Relaxed structures from a DFT study of an O vacancy near the interface of amorphous HfO2 on amorphous In2O3

They can include metastable forms and reference structures, such as a clean host or a free molecule. Learned potentials proposed many of the starting structures, and made any amorphous part.

A periodic cell (Hf40In52O157, charge +2), relaxed in HSE06:
249
Lattice="11 0 0 0 11 0 0 0 26.2338" pbc="T T T"
O 0.002 9.473 0.053
Hf 7.751 8.207 0.219
O 5.892 9.708 0.223
O 10.74 4.424 0.413
O 9.542 7.26 0.351
Hf 6.215 4.829 0.477
In 9.828 0.169 0.557
O 1.098 0.83 0.588
O 7.726 1.026 0.703
In 1.401 5.659 0.775
O 2.556 3.8 0.949
O 2.916 9.733 1.211
In 5.736 0.733 1.296
In 0.695 2.829 1.405
O 3.756 1.463 1.608
O 8.777 9.534 1.618
O 5.979 2.95 1.685
In 4.675 8.78 1.761
O 9.892 1.84 1.9
O 6.606 7.808 1.927
In 8.065 2.88 1.954
O 5.068 5.383 2.01
In 10.721 8.428 1.986
O 1.496 7.271 2.167
In 2.141 0.217 2.488
O 7.972 4.97 2.524
In 4.08 3.413 2.565
O 0.753 4.79 2.807
O 5.781 10.488 3.02
O 0.26 10.186 3.194
O 1.291 1.98 3.302
In 7.574 9.284 3.292
In 9.854 5.375 3.42
In 6.291 6.255 3.474
O 9.799 7.463 3.644
O 4.282 7.729 3.568
In 10.131 1.327 3.905
O 7.942 2.126 3.899
In 2.338 6.571 3.89
O 3.31 4.625 4.153
O 4.516 2.21 4.394
O 10.162 3.39 4.511
O 2.723 10.605 4.506
In 6.312 0.96 4.626
In 1.342 3.698 4.58
O 7.092 7.792 4.62
O 8.055 10.611 4.826
In 4.208 9.108 5.174
In 0.866 9.729 5.204
O 6.365 5.118 5.327
O 2.259 8.089 5.44
In 8.254 3.574 5.557
O 9.188 5.479 5.592
O 1.164 5.637 5.553
O 10.64 0.52 5.704
In 4.761 3.83 5.715
In 8.908 7.516 5.652
In 3.183 1.04 5.99
O 5.074 10.9 6.03
O 6.696 2.428 6.244
O 1.736 2.595 6.301
O 10.347 8.876 6.444
In 8.978 10.515 6.666
O 4.69 8.082 6.915
In 10.714 4.974 7.022
O 4.166 5.285 7.147
In 2.579 6.707 7.075
In 6.011 6.37 7.177
O 4.183 2.432 7.319
O 9.657 3.097 7.346
O 7.626 7.822 7.296
O 1.891 10.925 7.428
In 0.336 1.556 7.508
In 5.923 1.336 7.806
O 7.398 10.777 8.001
O 1.571 4.989 8.106
O 10.108 6.441 8.341
In 5.882 9.24 8.317
O 10.15 0.023 8.39
In 2.954 3.577 8.529
O 7.324 5.005 8.548
O 1.661 7.647 8.636
In 0.283 9.152 8.621
O 4.646 10.95 8.894
In 8.277 6.997 9.149
O 5.98 7.332 9.22
O 1.527 2.104 9.305
In 8.69 3.372 9.29
In 2.627 0.259 9.495
O 6.57 2.275 9.571
In 0.714 5.956 9.746
O 9.513 8.785 9.726
O 10.468 4.227 9.867
In 8.614 10.723 9.985
O 4.067 4.172 10.115
In 6.06 4.414 10.146
O 6.592 9.808 10.41
O 1.374 9.897 10.382
O 9.307 1.694 10.586
In 5.58 0.657 10.784
In 0.349 2.827 11.073
O 7.858 4.133 11.236
O 7.95 7.146 11.237
O 3.616 0.989 11.252
O 3.6 7.333 11.326
In 5.726 7.801 11.261
O 0.463 7.095 11.44
O 1.661 4.676 11.462
O 5.765 5.717 11.806
In 9.68 8.188 11.82
In 2.008 8.537 11.839
In 3.657 5.306 11.939
O 8.944 10.178 12.091
O 6.761 0.96 12.396
In 8.24 2.449 12.366
O 0.989 1.573 12.706
O 10.219 3.637 12.808
In 7.754 5.653 12.769
In 0.268 5.431 12.944
In 3.102 2.051 12.954
O 4.354 3.63 13.123
O 5.824 8.705 13.157
O 0.184 9.023 13.24
In 10.467 10.951 13.313
O 9.544 6.718 13.413
In 7.235 10.183 13.417
O 3.073 9.061 13.544
O 9.264 1.538 13.971
O 7.173 3.45 14.036
O 1.514 3.999 14.247
O 4.04 6.047 14.189
O 3.666 0.952 14.59
Hf 0.122 2.639 14.592
O 6.84 5.952 14.591
O 0.875 6.491 14.638
Hf 4.478 8.087 14.72
Hf 5.383 4.333 14.771
O 8.799 9.28 14.809
In 2.224 10.403 14.851
Hf 10.477 7.937 15.045
O 0.503 0.534 15.086
O 6.93 0.382 15.175
Hf 2.44 5.497 15.517
Hf 7.942 2.273 15.572
O 9.669 3.667 15.599
O 6.124 8.374 15.813
O 1.123 8.835 15.759
O 3.593 3.86 15.919
O 3.851 9.754 16.081
Hf 4.936 0.626 16.195
O 5.913 2.647 16.206
O 9.311 6.564 16.271
O 3.301 7.217 16.292
Hf 7.186 6.866 16.419
O 9.15 0.965 16.581
O 0.902 2.434 16.575
Hf 8.168 10.18 16.583
O 5.706 5.399 16.669
O 10.149 9.709 17.141
Hf 9.413 4.755 17.269
Hf 0.087 0.724 17.412
O 8.025 3.291 17.429
O 1.737 5.077 17.361
Hf 2.277 8.545 17.398
O 6.253 10.697 17.463
O 3.703 1.208 17.622
Hf 2.571 3.122 17.627
O 7.918 8.416 17.727
O 1.636 10.452 17.845
Hf 6.238 4.047 17.972
O 7.665 5.659 18.229
O 0.66 7.519 18.164
O 4.41 3.482 18.544
O 10.613 4.46 18.779
O 1.52 1.673 18.945
Hf 9.967 8.648 18.872
O 8.415 10.44 18.875
O 10.106 1.539 19.051
Hf 6.56 9.679 19.132
O 3.213 9.037 19.211
Hf 2.95 0.159 19.359
Hf 1.213 5.835 19.363
O 5.855 7.832 19.395
O 2.139 3.901 19.618
O 3.147 6.285 19.59
O 4.989 10.763 19.888
O 9.031 7.238 19.957
Hf 0.261 2.928 20.105
O 6.157 4.484 20.083
Hf 7.153 6.416 20.247
O 10.51 9.928 20.296
Hf 8.953 0.612 20.45
Hf 4.113 3.674 20.51
Hf 4.038 7.664 20.538
O 7.234 1.813 20.649
O 0.486 7.46 20.667
O 3.698 1.708 20.798
O 7.16 10.226 21.104
O 0.306 4.934 21.165
O 1.979 10.732 21.208
O 9.637 2.468 21.346
O 8.435 5.148 21.337
Hf 5.636 0.785 21.517
O 5.521 6.675 21.567
Hf 7.434 3.515 21.848
Hf 0.869 9.114 21.779
Hf 9.902 6.567 21.854
O 1.141 2.466 21.963
O 3.233 4.734 21.956
O 7.811 7.584 22.074
O 2.771 8.06 22.062
O 5.396 2.884 22.151
O 9.327 0.118 22.396
O 10.037 8.533 22.692
O 4.31 10.929 22.741
Hf 2.531 1.068 22.788
Hf 8.075 9.535 22.9
Hf 1.36 4.458 22.958
Hf 10.316 1.743 23.237
O 0.618 6.444 23.231
O 6.48 4.784 23.313
O 6.841 0.302 23.544
O 8.286 2.835 23.524
Hf 6.495 6.8 23.482
Hf 4.423 4.466 23.636
O 0.866 0.537 23.736
O 3.019 2.835 23.811
O 6.245 8.821 23.781
O 1.184 8.98 23.911
O 10.85 3.601 23.968
O 9.17 6.315 23.957
O 4.554 6.51 23.959
Hf 2.62 7.298 24.023
O 2.538 5.239 24.427
Hf 5.048 10.312 24.577
Hf 10.503 7.874 24.749
O 3.157 0.444 24.883
O 8.67 9.082 24.85
O 9.422 1.127 25.007
Hf 7.47 1.693 24.98
O 3.544 8.901 24.972
In 9.417 4.619 25.09
O 5.466 1.254 25.462
O 4.892 3.994 25.564
Hf 1.883 10.075 25.615
O 6.824 6.523 25.676
O 1.297 7.224 25.672
In 3.491 2.311 25.851
O 7.825 3.652 26.065

A periodic cell (Hf40In52O157, charge +1, net moment 1 μB), relaxed in HSE06:
249
Lattice="11 0 0 0 11 0 0 0 26.2338" pbc="T T T"
O 7.756 3.738 0.027
O 10.896 9.501 0.009
Hf 7.65 8.189 0.222
O 6.014 9.577 0.155
O 9.554 7.231 0.302
O 10.806 4.44 0.432
Hf 6.322 5.145 0.393
In 1.597 5.525 0.45
O 1.016 0.842 0.58
In 9.793 0.183 0.658
O 7.713 0.962 0.753
O 2.603 3.682 0.944
O 2.743 9.734 1.09
In 3.727 7.946 1.346
In 5.684 0.324 1.404
In 0.705 2.828 1.442
O 3.745 1.315 1.604
O 6.734 6.929 1.551
O 8.639 9.403 1.665
In 10.742 8.265 1.855
O 9.876 1.87 1.982
O 1.728 7.138 1.959
O 5.377 4.689 2.097
In 7.938 2.736 2.154
In 2.098 0.141 2.47
O 6.064 2.006 2.654
In 4.171 3.066 2.73
O 0.914 4.744 2.89
O 8.121 4.691 2.899
O 0.264 10.034 3.04
O 1.319 1.917 3.308
O 5.642 10.219 3.271
O 4.284 7.405 3.383
In 7.5 9.263 3.351
In 10.008 5.25 3.538
In 6.324 5.993 3.465
O 10.132 7.351 3.678
In 2.302 6.335 3.815
In 10.242 1.419 4.009
O 8.199 2.001 4.185
O 3.417 4.46 4.189
O 7.234 7.582 4.397
O 2.673 10.522 4.511
In 6.284 0.944 4.621
O 4.327 2.005 4.676
O 10.368 3.403 4.75
In 1.498 3.576 4.667
In 4.225 9.014 4.813
In 0.791 9.525 5.023
O 7.899 10.461 4.965
O 2.242 7.979 5.225
O 6.348 5.031 5.404
In 8.248 3.569 5.611
O 1.262 5.543 5.596
O 9.2 5.451 5.639
In 8.961 7.475 5.594
O 10.709 0.398 5.7
In 4.751 3.716 5.846
In 3.177 0.85 6.143
O 5.066 10.687 6.164
O 6.623 2.412 6.265
O 1.775 2.489 6.403
O 10.348 8.837 6.418
O 4.621 7.924 6.611
In 8.986 10.476 6.689
In 10.737 4.937 7.015
In 2.605 6.707 6.986
O 7.595 7.838 7.143
O 4.157 5.212 7.24
In 5.999 6.341 7.167
O 9.618 3.108 7.436
O 4.159 2.337 7.487
In 0.322 1.554 7.553
O 1.878 10.882 7.636
In 5.966 1.369 7.911
In 5.7 9.342 7.864
O 1.547 4.992 8.146
O 7.386 10.759 8.065
O 10.059 6.419 8.31
O 10.116 0.076 8.389
O 1.658 7.672 8.535
In 2.951 3.609 8.592
O 7.264 5.133 8.601
In 0.401 9.284 8.609
O 4.701 10.945 9.016
In 8.267 7.171 9.061
O 5.951 7.667 9.088
O 1.498 2.15 9.375
In 8.699 3.49 9.363
In 2.672 0.347 9.615
O 6.606 2.367 9.625
In 0.679 6.053 9.707
O 9.574 8.855 9.675
O 10.447 4.345 9.998
In 8.614 10.789 10.001
O 4.053 4.209 10.186
In 6.04 4.467 10.189
O 1.393 9.96 10.436
O 9.313 1.795 10.625
O 6.689 9.998 10.824
In 5.595 0.791 10.883
In 0.358 2.886 11.106
O 7.937 7.299 11.154
In 5.69 7.999 11.153
O 3.627 1.134 11.332
O 7.829 4.247 11.313
O 3.585 7.437 11.268
O 0.469 7.158 11.43
O 1.672 4.742 11.537
O 5.745 5.9 11.717
In 9.699 8.265 11.795
In 2.004 8.592 11.872
In 3.661 5.426 11.955
O 9.05 10.275 12.059
In 8.284 2.576 12.436
O 6.756 1.164 12.505
O 0.985 1.608 12.742
In 7.678 5.874 12.718
O 10.242 3.684 12.873
In 0.233 5.514 12.946
In 3.069 2.224 13.029
O 4.434 3.718 13.119
O 5.834 8.689 13.17
In 7.212 10.245 13.228
O 0.207 9.058 13.282
In 10.489 10.994 13.344
O 9.509 6.794 13.38
O 3.118 9.108 13.546
O 9.286 1.575 14.015
O 7.198 3.471 14.168
O 1.592 3.974 14.244
O 3.99 6.106 14.16
O 3.668 1.032 14.606
Hf 0.139 2.676 14.6
O 6.746 6.012 14.562
O 0.794 6.471 14.724
Hf 4.521 8.117 14.701
O 8.752 9.31 14.674
Hf 5.411 4.339 14.795
In 2.26 10.461 14.825
O 0.523 0.573 15.133
Hf 10.456 8.046 15.113
O 6.912 0.368 15.153
Hf 2.44 5.532 15.513
Hf 7.951 2.224 15.614
O 9.692 3.644 15.655
O 1.201 8.874 15.715
O 6.173 8.425 15.821
O 3.611 3.893 15.941
O 3.866 9.783 16.079
Hf 4.946 0.643 16.195
O 5.914 2.621 16.269
O 9.241 6.544 16.263
O 3.337 7.221 16.314
Hf 7.163 6.853 16.426
Hf 8.103 10.09 16.479
O 9.158 0.847 16.599
O 0.914 2.475 16.609
O 5.726 5.373 16.691
O 10.049 9.369 16.9
Hf 9.407 4.755 17.284
Hf 0.103 0.807 17.403
O 1.756 5.087 17.371
Hf 2.282 8.566 17.367
O 8.048 3.257 17.47
O 6.272 10.733 17.476
O 3.679 1.198 17.629
Hf 2.595 3.16 17.648
O 7.836 8.396 17.757
O 1.523 10.453 17.887
Hf 6.251 4.007 17.992
O 0.679 7.518 18.125
O 7.655 5.636 18.243
O 4.418 3.468 18.58
O 10.625 4.473 18.788
Hf 9.931 8.635 18.809
O 8.508 10.393 18.84
O 1.521 1.711 18.96
O 10.102 1.581 19.064
Hf 6.599 9.698 19.118
O 3.199 9.087 19.176
Hf 1.221 5.851 19.344
Hf 2.938 0.188 19.361
O 5.857 7.873 19.395
O 2.154 3.929 19.649
O 3.15 6.314 19.567
O 9.058 7.211 19.911
O 4.991 10.763 19.899
Hf 0.264 2.951 20.14
O 6.166 4.467 20.093
Hf 7.157 6.407 20.206
O 10.524 9.916 20.253
Hf 8.979 0.603 20.451
Hf 4.127 3.706 20.545
Hf 4.029 7.715 20.489
O 0.503 7.438 20.633
O 7.264 1.829 20.669
O 3.708 1.73 20.804
O 7.208 10.275 21.073
O 0.295 4.91 21.186
O 1.966 10.771 21.228
O 8.438 5.139 21.304
O 9.644 2.465 21.404
Hf 5.644 0.805 21.507
O 5.466 6.646 21.47
Hf 0.853 9.116 21.722
Hf 9.928 6.537 21.825
Hf 7.454 3.525 21.89
O 1.158 2.477 21.991
O 3.232 4.746 22.015
O 7.8 7.58 22.021
O 2.78 8.127 22.02
O 5.409 2.877 22.171
O 9.371 0.105 22.403
O 10.024 8.503 22.632
Hf 2.555 1.093 22.805
O 4.337 10.983 22.761
Hf 8.078 9.54 22.881
Hf 1.374 4.456 22.979
O 0.741 6.465 23.14
O 6.441 4.834 23.233
Hf 10.309 1.746 23.3
Hf 6.382 6.879 23.339
O 6.876 0.341 23.597
O 8.276 2.919 23.644
O 6.144 8.896 23.581
Hf 4.445 4.459 23.692
O 0.89 0.587 23.825
O 3.061 2.851 23.837
O 1.131 9.03 23.846
O 9.347 6.228 23.908
O 4.473 6.519 23.907
O 10.882 3.592 24.013
Hf 2.571 7.339 23.966
O 2.494 5.239 24.56
Hf 5.035 10.301 24.599
Hf 10.453 7.873 24.713
O 8.601 8.987 24.779
O 3.179 0.475 24.879
O 3.487 8.939 24.933
O 9.405 1.13 25.052
Hf 7.448 1.681 25.062
In 9.419 4.589 25.148
O 6.904 6.601 25.324
Hf 1.752 10.19 25.514
O 5.481 1.2 25.608
O 4.992 4.044 25.604
O 1.256 7.287 25.616
In 3.58 2.298 25.89

A periodic cell (Hf40In52O157), relaxed in HSE06:
249
Lattice="11 0 0 0 11 0 0 0 26.2338" pbc="T T T"
O 7.779 3.854 0.078
O 6.045 9.58 0.122
Hf 7.654 8.189 0.218
O 9.552 7.195 0.256
O 10.931 4.492 0.435
Hf 6.247 5.194 0.382
In 1.731 5.58 0.467
O 1.034 0.837 0.584
In 9.818 0.216 0.653
O 7.723 0.983 0.746
O 2.664 3.662 0.979
O 2.733 9.656 1.077
In 3.722 7.761 1.172
In 5.699 0.297 1.404
In 0.748 2.852 1.464
O 3.757 1.264 1.602
O 6.839 6.886 1.577
O 8.658 9.4 1.653
In 10.729 8.268 1.857
O 9.906 1.918 1.956
O 1.578 7.155 2.035
In 7.938 2.737 2.124
O 5.446 4.646 2.121
In 2.116 0.095 2.456
O 6.066 1.995 2.645
In 4.178 3.039 2.722
O 0.926 4.694 2.924
O 0.242 10.064 3.051
O 8.151 4.568 3.176
O 1.344 1.889 3.319
O 5.69 10.201 3.267
In 7.554 9.241 3.36
In 6.174 6.08 3.486
O 4.295 7.338 3.452
In 10.066 5.29 3.594
O 10.042 7.388 3.691
In 2.321 6.336 3.813
In 10.273 1.413 4
O 8.222 1.887 4.119
O 3.427 4.442 4.185
O 7.184 7.597 4.434
O 2.696 10.495 4.509
In 6.3 0.909 4.606
O 4.334 1.983 4.671
In 1.512 3.551 4.682
O 10.367 3.386 4.814
In 4.239 8.983 4.812
In 0.791 9.52 5.021
O 7.901 10.403 5.01
O 2.229 7.973 5.242
In 8.13 3.67 5.3
O 6.289 5.07 5.402
O 1.246 5.532 5.586
In 8.928 7.489 5.621
O 10.746 0.401 5.71
O 9.188 5.466 5.666
In 4.739 3.705 5.838
In 3.201 0.832 6.141
O 6.656 2.442 6.198
O 5.094 10.686 6.166
O 1.826 2.486 6.422
O 10.354 8.834 6.435
O 4.609 7.929 6.639
In 9.025 10.503 6.693
In 10.712 4.877 6.992
In 2.576 6.695 6.981
O 4.13 5.203 7.246
In 5.972 6.341 7.193
O 7.572 7.846 7.173
O 4.2 2.339 7.487
In 0.345 1.567 7.573
O 9.742 3.06 7.556
O 1.907 10.885 7.648
In 6.021 1.393 7.869
In 5.729 9.347 7.858
O 7.417 10.778 8.072
O 1.524 4.973 8.15
O 10.037 6.377 8.298
O 10.149 0.062 8.41
O 1.651 7.663 8.543
In 2.963 3.614 8.574
O 7.258 5.144 8.616
In 0.417 9.29 8.606
O 4.736 10.962 9.005
In 8.267 7.157 9.068
O 5.939 7.675 9.104
O 1.528 2.154 9.398
In 8.736 3.501 9.374
In 2.702 0.347 9.615
O 6.64 2.368 9.607
In 0.649 6.061 9.683
O 9.591 8.835 9.684
In 8.64 10.785 10
O 10.422 4.406 10.132
O 4.062 4.196 10.183
In 6.049 4.453 10.191
O 1.415 9.96 10.438
O 9.345 1.792 10.645
O 6.71 9.994 10.834
In 5.624 0.794 10.854
In 0.379 2.886 11.113
O 7.939 7.295 11.163
In 5.696 7.994 11.16
O 3.655 1.116 11.338
O 7.825 4.236 11.324
O 3.594 7.43 11.28
O 0.487 7.144 11.432
O 1.701 4.704 11.578
O 5.75 5.892 11.722
In 9.709 8.255 11.794
In 2.011 8.585 11.869
In 3.67 5.416 11.951
O 9.061 10.269 12.06
In 8.3 2.57 12.439
O 6.762 1.168 12.494
O 0.997 1.599 12.75
In 7.685 5.864 12.718
O 10.246 3.671 12.902
In 0.237 5.501 12.933
In 3.08 2.216 13.015
O 4.441 3.711 13.124
O 5.832 8.691 13.174
In 7.214 10.246 13.213
O 0.208 9.054 13.28
In 10.502 10.996 13.333
O 9.516 6.786 13.378
O 3.115 9.107 13.548
O 9.285 1.561 14.022
O 7.2 3.47 14.171
O 3.998 6.101 14.165
O 1.589 3.968 14.268
O 3.667 1.03 14.604
Hf 0.139 2.67 14.607
O 6.755 6.01 14.562
O 0.798 6.472 14.711
Hf 4.517 8.115 14.7
O 8.745 9.295 14.675
Hf 5.411 4.34 14.795
In 2.257 10.462 14.825
O 6.907 0.364 15.146
O 0.519 0.566 15.136
Hf 10.456 8.04 15.107
Hf 2.437 5.528 15.51
Hf 7.947 2.221 15.613
O 9.686 3.635 15.662
O 1.198 8.872 15.712
O 6.163 8.421 15.825
O 3.612 3.894 15.944
O 3.862 9.784 16.08
Hf 4.941 0.644 16.192
O 5.909 2.619 16.266
O 9.243 6.543 16.259
O 3.334 7.221 16.313
Hf 7.163 6.854 16.422
Hf 8.101 10.088 16.473
O 9.15 0.847 16.6
O 0.905 2.468 16.616
O 5.721 5.378 16.688
O 10.05 9.38 16.901
Hf 9.4 4.754 17.281
Hf 0.093 0.801 17.407
O 1.745 5.086 17.363
Hf 2.278 8.566 17.363
O 8.038 3.256 17.471
O 6.27 10.737 17.471
O 3.67 1.201 17.622
Hf 2.586 3.16 17.645
O 7.836 8.399 17.749
O 1.519 10.452 17.883
Hf 6.244 4.01 17.99
O 0.674 7.517 18.116
O 7.652 5.639 18.234
O 4.409 3.472 18.571
O 10.616 4.478 18.784
Hf 9.933 8.641 18.81
O 8.503 10.395 18.838
O 1.51 1.71 18.963
O 10.092 1.589 19.059
Hf 6.595 9.702 19.113
O 3.19 9.088 19.172
Hf 1.211 5.855 19.342
Hf 2.927 0.192 19.358
O 5.85 7.879 19.377
O 2.142 3.931 19.638
O 3.142 6.313 19.556
O 9.05 7.219 19.899
O 4.979 10.763 19.886
Hf 0.254 2.958 20.138
O 6.154 4.478 20.079
Hf 7.152 6.414 20.197
O 10.524 9.931 20.242
Hf 8.962 0.618 20.448
Hf 4.113 3.716 20.537
Hf 4.022 7.715 20.479
O 0.49 7.448 20.618
O 7.244 1.841 20.65
O 3.701 1.738 20.779
O 7.195 10.289 21.062
O 0.287 4.922 21.176
O 1.961 10.782 21.224
O 8.429 5.148 21.292
O 9.624 2.484 21.389
Hf 5.62 0.818 21.486
O 5.46 6.65 21.45
Hf 0.849 9.126 21.713
Hf 9.914 6.547 21.821
Hf 7.439 3.534 21.881
O 1.135 2.497 21.995
O 3.206 4.743 22.003
O 7.792 7.587 22.003
O 2.769 8.128 21.999
O 5.388 2.889 22.154
O 9.354 0.125 22.393
O 10.015 8.52 22.613
O 4.329 0.015 22.758
Hf 2.525 1.099 22.82
Hf 8.067 9.55 22.874
Hf 1.346 4.463 22.987
O 0.725 6.479 23.135
O 6.428 4.842 23.218
Hf 10.277 1.782 23.302
Hf 6.374 6.884 23.327
O 6.128 8.903 23.54
O 6.874 0.326 23.603
O 8.22 2.877 23.61
Hf 4.428 4.457 23.679
O 0.858 0.62 23.82
O 3.037 2.853 23.837
O 1.129 9.054 23.822
O 9.326 6.261 23.893
O 4.463 6.516 23.872
O 10.812 3.645 24.007
Hf 2.568 7.348 23.953
O 2.488 5.244 24.542
Hf 5.034 10.301 24.585
Hf 10.455 7.903 24.694
O 8.593 8.995 24.766
O 3.16 0.471 24.877
O 3.494 8.957 24.869
O 9.393 1.141 25.046
Hf 7.434 1.675 25.043
In 9.469 4.733 25.264
O 6.868 6.642 25.315
Hf 1.766 10.16 25.544
O 5.477 1.189 25.604
O 4.994 4.005 25.573
O 1.262 7.331 25.6
In 3.585 2.276 25.893
O 10.876 9.509 26.231
